Relaxed structures from a DFT study of O at the coincidence interface of Mo(110) with Si-terminated 3C-SiC(111)

They can include metastable forms and reference structures, such as a clean host or a free molecule. Learned potentials proposed many of the starting structures, and made any amorphous part.

A slab (C40Mo70OSi40, net moment 9.8 μB), relaxed in r2SCAN with the first 32 atoms held:
151
Lattice="-2.7286 7.7175 0 -10.9142 0 0 0 0 34.14" pbc="T T F"
Si -5.492 0.038 13.994
Si -0.035 0.038 13.994
Si -10.912 3.148 14.042
Si -5.455 3.148 14.042
Si -8.202 4.701 14.045
Si -2.745 4.701 14.045
Si -10.917 6.227 13.978
Si -5.46 6.227 13.978
Si -8.182 1.572 14.055
Si -2.725 1.572 14.055
C -7.278 0.025 14.513
C -1.821 0.025 14.513
C -10.006 4.699 14.537
C -4.549 4.699 14.537
C -12.711 6.24 14.628
C -7.254 6.24 14.628
C -7.26 3.145 14.731
C -1.803 3.145 14.731
C -10.028 1.592 14.758
C -4.571 1.592 14.758
Mo -12.339 5.031 16.548
Mo -6.882 5.031 16.548
Mo -11.343 2.441 16.65
Mo -8.581 2.448 16.601
Mo -5.886 2.441 16.65
Mo -3.124 2.448 16.601
Mo -13.046 7.61 16.584
Mo -10.358 7.602 16.65
Mo -7.589 7.61 16.584
Mo -4.901 7.602 16.65
Mo -9.587 5.02 16.657
Mo -4.13 5.02 16.657
Si -5.509 0.048 6.498
Si -0.052 0.048 6.498
Si -8.241 1.59 6.499
Si -2.784 1.59 6.499
Si -10.969 3.135 6.498
Si -5.512 3.135 6.498
Si -8.238 4.677 6.498
Si -2.781 4.677 6.498
Si -10.966 6.221 6.496
Si -5.508 6.221 6.496
C -7.32 0.047 7.096
C -1.863 0.047 7.096
C -10.052 1.593 7.099
C -4.595 1.593 7.099
C -7.323 3.133 7.098
C -1.866 3.133 7.098
C -10.049 4.678 7.096
C -4.592 4.678 7.096
C -12.776 6.222 7.095
C -7.319 6.222 7.095
Si -7.312 0.047 8.998
Si -1.855 0.047 8.998
Si -10.045 1.594 9.001
Si -4.588 1.594 9.001
Si -7.317 3.133 8.999
Si -1.86 3.133 8.999
Si -10.041 4.678 8.998
Si -4.584 4.678 8.998
Si -12.767 6.221 8.997
Si -7.31 6.221 8.997
C -9.122 0.053 9.605
C -3.665 0.053 9.605
C -6.401 1.59 9.618
C -0.944 1.59 9.618
C -9.128 3.137 9.62
C -3.671 3.137 9.62
C -11.853 4.672 9.606
C -6.395 4.672 9.606
C -9.118 6.221 9.61
C -3.661 6.221 9.61
Si -9.112 0.05 11.498
Si -3.654 0.05 11.498
Si -6.395 1.593 11.516
Si -0.938 1.593 11.516
Si -9.121 3.14 11.52
Si -3.664 3.139 11.52
Si -11.844 4.675 11.501
Si -6.387 4.675 11.501
Si -9.115 6.217 11.507
Si -3.658 6.217 11.507
C -10.913 0.052 12.11
C -5.456 0.052 12.11
C -8.213 1.604 12.143
C -2.756 1.604 12.143
C -10.937 3.124 12.138
C -5.48 3.124 12.138
C -8.185 4.675 12.131
C -2.728 4.674 12.131
C -10.934 6.219 12.081
C -5.477 6.219 12.081
Mo -9.496 1.158 18.832
Mo -6.761 1.176 18.795
Mo -4.041 1.157 18.835
Mo -1.302 1.175 18.792
Mo -10.441 3.723 18.785
Mo -7.706 3.744 18.821
Mo -4.987 3.724 18.783
Mo -2.249 3.743 18.821
Mo -11.347 6.297 18.822
Mo -8.592 6.311 18.837
Mo -5.893 6.297 18.827
Mo -3.132 6.31 18.84
Mo -11.332 2.446 21.037
Mo -8.603 2.448 21.036
Mo -5.871 2.447 21.039
Mo -3.145 2.445 21.014
Mo -12.229 5.01 21.046
Mo -6.782 5.022 21.03
Mo -13.15 7.591 21.024
Mo -7.7 7.598 21.044
Mo -9.512 5.035 21.05
Mo -4.054 5.025 21.051
Mo -10.421 7.583 21.06
Mo -4.967 7.588 21.062
Mo -1.325 1.16 23.249
Mo -6.786 1.144 23.277
Mo -4.062 1.149 23.285
Mo -9.51 1.158 23.275
Mo -10.422 3.742 23.275
Mo -7.698 3.735 23.271
Mo -4.964 3.727 23.252
Mo -2.226 3.735 23.265
Mo -11.332 6.316 23.281
Mo -8.604 6.293 23.291
Mo -5.885 6.303 23.259
Mo -3.137 6.3 23.258
Mo -11.3 2.437 25.487
Mo -5.898 2.449 25.484
Mo -3.142 2.438 25.513
Mo -8.598 2.453 25.47
Mo -12.237 5.019 25.528
Mo -9.529 5.024 25.52
Mo -6.784 5.029 25.511
Mo -4.056 5.007 25.468
Mo -13.133 7.592 25.502
Mo -10.41 7.593 25.529
Mo -4.943 7.58 25.496
Mo -7.692 7.582 25.563
Mo -9.636 1.201 27.648
Mo -4.114 1.24 27.612
Mo -6.823 1.319 27.572
Mo -10.398 3.574 27.565
Mo -7.61 3.703 27.598
Mo -2.255 3.691 27.557
Mo -4.977 3.758 27.633
Mo -3.125 6.218 27.575
Mo -1.289 1.086 27.705
Mo -5.685 6.278 27.672
O -2.829 0.237 28.81

A slab (C40Mo70OSi40, net moment 9.8 μB), relaxed in r2SCAN with the first 32 atoms held:
151
Lattice="-2.7286 7.7175 0 -10.9142 0 0 0 0 34.14" pbc="T T F"
Si -5.492 0.038 13.994
Si -0.035 0.038 13.994
Si -10.912 3.148 14.042
Si -5.455 3.148 14.042
Si -8.202 4.701 14.045
Si -2.745 4.701 14.045
Si -10.917 6.227 13.978
Si -5.46 6.227 13.978
Si -8.182 1.572 14.055
Si -2.725 1.572 14.055
C -7.278 0.025 14.513
C -1.821 0.025 14.513
C -10.006 4.699 14.537
C -4.549 4.699 14.537
C -12.711 6.24 14.628
C -7.254 6.24 14.628
C -7.26 3.145 14.731
C -1.803 3.145 14.731
C -10.028 1.592 14.758
C -4.571 1.592 14.758
Mo -12.339 5.031 16.548
Mo -6.882 5.031 16.548
Mo -11.343 2.441 16.65
Mo -8.581 2.448 16.601
Mo -5.886 2.441 16.65
Mo -3.124 2.448 16.601
Mo -13.046 7.61 16.584
Mo -10.358 7.602 16.65
Mo -7.589 7.61 16.584
Mo -4.901 7.602 16.65
Mo -9.587 5.02 16.657
Mo -4.13 5.02 16.657
Si -5.509 0.049 6.498
Si -0.052 0.049 6.498
Si -8.241 1.59 6.499
Si -2.784 1.59 6.499
Si -10.969 3.135 6.499
Si -5.512 3.135 6.498
Si -8.239 4.677 6.498
Si -2.781 4.678 6.498
Si -10.966 6.221 6.497
Si -5.509 6.221 6.497
C -7.32 0.047 7.096
C -1.863 0.047 7.096
C -10.052 1.593 7.099
C -4.595 1.593 7.099
C -7.324 3.133 7.098
C -1.867 3.133 7.098
C -10.049 4.678 7.096
C -4.592 4.678 7.096
C -12.777 6.222 7.095
C -7.319 6.222 7.095
Si -7.312 0.047 8.998
Si -1.855 0.047 8.998
Si -10.045 1.594 9.001
Si -4.588 1.594 9.001
Si -7.317 3.133 8.999
Si -1.86 3.133 8.999
Si -10.041 4.678 8.998
Si -4.584 4.678 8.998
Si -12.767 6.221 8.997
Si -7.31 6.221 8.997
C -9.122 0.054 9.605
C -3.665 0.054 9.605
C -6.402 1.59 9.618
C -0.944 1.59 9.618
C -9.129 3.137 9.62
C -3.671 3.137 9.62
C -11.853 4.672 9.606
C -6.396 4.672 9.606
C -9.118 6.221 9.61
C -3.661 6.221 9.61
Si -3.655 0.05 11.498
Si -9.112 0.05 11.498
Si -6.395 1.593 11.516
Si -0.938 1.593 11.516
Si -9.121 3.14 11.52
Si -3.664 3.14 11.52
Si -11.844 4.675 11.501
Si -6.387 4.675 11.501
Si -9.115 6.217 11.507
Si -3.658 6.217 11.507
C -10.914 0.052 12.11
C -5.456 0.053 12.11
C -8.213 1.605 12.143
C -2.756 1.604 12.143
C -10.937 3.124 12.138
C -5.48 3.124 12.138
C -8.185 4.675 12.131
C -2.728 4.674 12.131
C -10.934 6.219 12.081
C -5.477 6.219 12.081
Mo -9.497 1.157 18.833
Mo -6.762 1.175 18.796
Mo -4.043 1.157 18.836
Mo -1.304 1.175 18.791
Mo -10.441 3.722 18.787
Mo -7.706 3.743 18.822
Mo -4.987 3.724 18.783
Mo -2.25 3.742 18.821
Mo -11.347 6.295 18.822
Mo -8.592 6.311 18.837
Mo -5.894 6.298 18.827
Mo -3.132 6.31 18.838
Mo -11.333 2.448 21.035
Mo -8.603 2.445 21.036
Mo -5.874 2.446 21.042
Mo -3.149 2.445 21.017
Mo -12.231 5.012 21.041
Mo -6.782 5.018 21.032
Mo -13.15 7.592 21.022
Mo -7.705 7.599 21.045
Mo -9.512 5.033 21.052
Mo -4.054 5.024 21.052
Mo -10.421 7.582 21.062
Mo -4.967 7.588 21.061
Mo -6.791 1.14 23.287
Mo -4.073 1.148 23.289
Mo -9.516 1.153 23.272
Mo -1.328 1.156 23.252
Mo -10.425 3.746 23.27
Mo -7.696 3.729 23.271
Mo -4.965 3.724 23.255
Mo -2.23 3.734 23.27
Mo -11.336 6.316 23.278
Mo -8.606 6.295 23.288
Mo -5.889 6.31 23.257
Mo -3.136 6.288 23.256
Mo -11.321 2.443 25.485
Mo -3.144 2.443 25.521
Mo -8.623 2.451 25.457
Mo -5.893 2.459 25.509
Mo -12.249 5.02 25.537
Mo -9.531 5.034 25.503
Mo -6.783 5.034 25.496
Mo -4.071 5.023 25.468
Mo -13.132 7.578 25.507
Mo -10.419 7.594 25.548
Mo -4.95 7.574 25.468
Mo -7.69 7.585 25.578
Mo -7.762 3.771 27.55
Mo -3.902 1.09 27.635
Mo -1.293 1.105 27.627
Mo -9.573 1.212 27.601
Mo -6.88 1.423 27.639
Mo -10.418 3.619 27.564
Mo -2.285 3.71 27.556
Mo -3.255 6.288 27.616
Mo -4.99 3.711 27.693
Mo -5.756 6.234 27.658
O -5.288 1.956 28.796

A slab (C40Mo70OSi40, net moment 9.8 μB), relaxed in r2SCAN with the first 32 atoms held:
151
Lattice="-2.7286 7.7175 0 -10.9142 0 0 0 0 34.14" pbc="T T F"
Si -5.492 0.038 13.994
Si -0.035 0.038 13.994
Si -10.912 3.148 14.042
Si -5.455 3.148 14.042
Si -8.202 4.701 14.045
Si -2.745 4.701 14.045
Si -10.917 6.227 13.978
Si -5.46 6.227 13.978
Si -8.182 1.572 14.055
Si -2.725 1.572 14.055
C -7.278 0.025 14.513
C -1.821 0.025 14.513
C -10.006 4.699 14.537
C -4.549 4.699 14.537
C -12.711 6.24 14.628
C -7.254 6.24 14.628
C -7.26 3.145 14.731
C -1.803 3.145 14.731
C -10.028 1.592 14.758
C -4.571 1.592 14.758
Mo -12.339 5.031 16.548
Mo -6.882 5.031 16.548
Mo -11.343 2.441 16.65
Mo -8.581 2.448 16.601
Mo -5.886 2.441 16.65
Mo -3.124 2.448 16.601
Mo -13.046 7.61 16.584
Mo -10.358 7.602 16.65
Mo -7.589 7.61 16.584
Mo -4.901 7.602 16.65
Mo -9.587 5.02 16.657
Mo -4.13 5.02 16.657
Si -5.509 0.049 6.498
Si -0.052 0.049 6.498
Si -8.241 1.59 6.499
Si -2.784 1.59 6.499
Si -10.969 3.135 6.498
Si -5.512 3.135 6.498
Si -8.238 4.678 6.498
Si -2.781 4.678 6.498
Si -10.965 6.221 6.496
Si -5.508 6.221 6.496
C -7.32 0.047 7.096
C -1.863 0.047 7.096
C -10.052 1.593 7.099
C -4.595 1.593 7.099
C -7.323 3.133 7.098
C -1.866 3.133 7.098
C -10.049 4.678 7.096
C -4.592 4.678 7.096
C -12.776 6.222 7.095
C -7.319 6.222 7.095
Si -7.312 0.047 8.998
Si -1.855 0.047 8.998
Si -10.045 1.594 9.001
Si -4.588 1.594 9.001
Si -7.317 3.133 8.999
Si -1.86 3.133 8.999
Si -10.041 4.678 8.998
Si -4.584 4.678 8.998
Si -12.767 6.221 8.997
Si -7.309 6.221 8.997
C -9.122 0.054 9.605
C -3.665 0.054 9.605
C -6.401 1.59 9.618
C -0.944 1.59 9.618
C -9.128 3.137 9.62
C -3.671 3.137 9.62
C -11.852 4.672 9.606
C -6.395 4.672 9.606
C -9.118 6.221 9.61
C -3.661 6.221 9.61
Si -3.654 0.05 11.498
Si -9.111 0.05 11.498
Si -6.395 1.593 11.516
Si -0.937 1.593 11.516
Si -9.121 3.14 11.52
Si -3.664 3.14 11.52
Si -11.844 4.675 11.501
Si -6.387 4.675 11.501
Si -9.115 6.217 11.507
Si -3.658 6.217 11.507
C -10.913 0.052 12.11
C -5.456 0.053 12.11
C -8.213 1.605 12.143
C -2.756 1.604 12.143
C -10.937 3.124 12.138
C -5.48 3.124 12.138
C -8.185 4.675 12.131
C -2.728 4.674 12.131
C -10.933 6.219 12.081
C -5.477 6.219 12.081
Mo -9.497 1.159 18.832
Mo -6.761 1.177 18.794
Mo -4.041 1.159 18.833
Mo -1.302 1.176 18.792
Mo -10.441 3.724 18.786
Mo -7.707 3.745 18.82
Mo -4.987 3.726 18.782
Mo -2.249 3.745 18.823
Mo -11.346 6.297 18.824
Mo -8.592 6.311 18.835
Mo -5.893 6.298 18.827
Mo -3.131 6.311 18.839
Mo -11.336 2.448 21.039
Mo -8.606 2.445 21.035
Mo -5.874 2.449 21.036
Mo -3.149 2.449 21.014
Mo -12.232 5.011 21.048
Mo -6.782 5.018 21.028
Mo -13.15 7.587 21.026
Mo -7.703 7.599 21.041
Mo -9.515 5.031 21.052
Mo -4.055 5.025 21.054
Mo -10.424 7.578 21.057
Mo -4.967 7.588 21.058
Mo -1.328 1.162 23.247
Mo -6.784 1.148 23.27
Mo -9.511 1.156 23.271
Mo -4.068 1.156 23.266
Mo -10.42 3.746 23.281
Mo -7.699 3.734 23.273
Mo -4.967 3.729 23.253
Mo -2.232 3.742 23.283
Mo -11.332 6.314 23.288
Mo -8.604 6.291 23.283
Mo -5.886 6.308 23.256
Mo -3.137 6.305 23.26
Mo -11.31 2.44 25.484
Mo -8.607 2.434 25.469
Mo -3.15 2.449 25.513
Mo -5.908 2.452 25.487
Mo -9.526 5.013 25.529
Mo -6.804 5.014 25.503
Mo -4.079 5.025 25.493
Mo -13.152 7.576 25.51
Mo -10.408 7.582 25.519
Mo -7.701 7.587 25.527
Mo -4.967 7.598 25.468
Mo -12.246 5.023 25.563
Mo -1.318 1.127 27.633
Mo -9.595 1.182 27.596
Mo -4.039 1.196 27.557
Mo -6.812 1.311 27.567
Mo -10.387 3.566 27.568
Mo -2.18 3.647 27.611
Mo -7.569 3.685 27.65
Mo -5.899 6.387 27.575
Mo -5.006 3.801 27.704
Mo -3.337 6.326 27.671
O -3.466 4.649 28.808

A slab (C40Mo70OSi40, net moment 7.8 μB), relaxed in r2SCAN with the first 32 atoms held:
151
Lattice="-2.7286 7.7175 0 -10.9142 0 0 0 0 34.14" pbc="T T F"
Si -5.492 0.038 13.994
Si -0.035 0.038 13.994
Si -10.912 3.148 14.042
Si -5.455 3.148 14.042
Si -8.202 4.701 14.045
Si -2.745 4.701 14.045
Si -10.917 6.227 13.978
Si -5.46 6.227 13.978
Si -8.182 1.572 14.055
Si -2.725 1.572 14.055
C -7.278 0.025 14.513
C -1.821 0.025 14.513
C -10.006 4.699 14.537
C -4.549 4.699 14.537
C -12.711 6.24 14.628
C -7.254 6.24 14.628
C -7.26 3.145 14.731
C -1.803 3.145 14.731
C -10.028 1.592 14.758
C -4.571 1.592 14.758
Mo -12.339 5.031 16.548
Mo -6.882 5.031 16.548
Mo -11.343 2.441 16.65
Mo -8.581 2.448 16.601
Mo -5.886 2.441 16.65
Mo -3.124 2.448 16.601
Mo -13.046 7.61 16.584
Mo -10.358 7.602 16.65
Mo -7.589 7.61 16.584
Mo -4.901 7.602 16.65
Mo -9.587 5.02 16.657
Mo -4.13 5.02 16.657
O -8.51 0.054 5.313
Si -8.246 4.669 6.423
Si -0.092 0.061 6.489
Si -8.269 1.327 6.506
Si -2.786 1.592 6.504
Si -5.506 3.11 6.459
Si -10.971 3.16 6.455
Si -2.768 4.686 6.49
Si -5.509 6.214 6.499
Si -10.997 6.496 6.505
Si -5.503 0.035 6.588
C -7.37 3.036 6.939
C -10.09 4.784 6.941
C -1.885 0.046 7.106
C -10.058 1.599 7.079
C -4.584 1.593 7.115
C -1.858 3.137 7.086
C -4.591 4.665 7.079
C -7.311 6.184 7.098
C -12.783 6.251 7.09
C -7.221 0.049 7.343
Si -7.331 3.1 8.932
Si -10.052 4.717 8.935
Si -1.862 0.046 8.999
Si -10.05 1.598 8.985
Si -4.584 1.597 9.016
Si -1.855 3.136 8.988
Si -4.582 4.669 8.983
Si -12.77 6.231 8.994
Si -7.308 6.204 9
Si -7.277 0.047 9.137
C -3.67 0.046 9.609
C -9.127 0.062 9.629
C -0.945 1.591 9.611
C -3.663 3.138 9.619
C -9.139 3.155 9.563
C -6.401 4.643 9.57
C -11.849 4.681 9.586
C -3.665 6.218 9.604
C -6.389 1.614 9.659
C -9.103 6.198 9.65
Si -3.657 0.046 11.499
Si -9.122 0.053 11.51
Si -6.39 1.61 11.536
Si -0.938 1.594 11.511
Si -9.122 3.147 11.495
Si -3.658 3.141 11.52
Si -11.838 4.678 11.49
Si -6.388 4.661 11.486
Si -9.108 6.201 11.527
Si -3.66 6.214 11.503
C -10.921 0.052 12.114
C -5.458 0.052 12.114
C -8.217 1.612 12.139
C -2.755 1.603 12.14
C -10.934 3.126 12.128
C -5.471 3.13 12.147
C -8.179 4.664 12.134
C -2.723 4.676 12.126
C -10.934 6.22 12.084
C -5.481 6.211 12.072
Mo -9.496 1.162 18.832
Mo -6.76 1.18 18.795
Mo -4.04 1.162 18.834
Mo -1.302 1.178 18.792
Mo -10.441 3.726 18.786
Mo -7.706 3.748 18.821
Mo -4.986 3.728 18.783
Mo -2.248 3.747 18.822
Mo -11.345 6.3 18.824
Mo -8.591 6.315 18.837
Mo -5.892 6.301 18.827
Mo -3.131 6.314 18.839
Mo -11.333 2.454 21.038
Mo -8.603 2.453 21.036
Mo -5.871 2.454 21.037
Mo -3.146 2.454 21.014
Mo -12.228 5.019 21.046
Mo -6.781 5.025 21.03
Mo -13.148 7.597 21.026
Mo -7.701 7.603 21.042
Mo -9.511 5.039 21.053
Mo -4.052 5.031 21.051
Mo -10.422 7.588 21.06
Mo -4.966 7.595 21.059
Mo -9.512 1.17 23.275
Mo -6.784 1.153 23.275
Mo -4.063 1.16 23.276
Mo -1.325 1.171 23.25
Mo -7.692 3.741 23.273
Mo -4.961 3.737 23.255
Mo -10.418 3.756 23.279
Mo -2.227 3.75 23.274
Mo -11.33 6.323 23.286
Mo -8.602 6.303 23.287
Mo -5.88 6.317 23.254
Mo -3.137 6.311 23.256
Mo -5.889 2.45 25.495
Mo -11.314 2.463 25.494
Mo -8.6 2.455 25.471
Mo -3.143 2.455 25.511
Mo -12.244 5.04 25.541
Mo -9.521 5.033 25.523
Mo -6.794 5.034 25.505
Mo -4.062 5.032 25.479
Mo -13.136 7.595 25.504
Mo -10.41 7.595 25.524
Mo -7.689 7.589 25.54
Mo -4.955 7.597 25.479
Mo -1.289 1.126 27.631
Mo -9.598 1.232 27.612
Mo -3.998 1.19 27.569
Mo -6.813 1.302 27.572
Mo -10.388 3.608 27.568
Mo -7.601 3.678 27.613
Mo -2.291 3.723 27.568
Mo -4.998 3.784 27.63
Mo -5.762 6.294 27.633
Mo -3.254 6.336 27.634
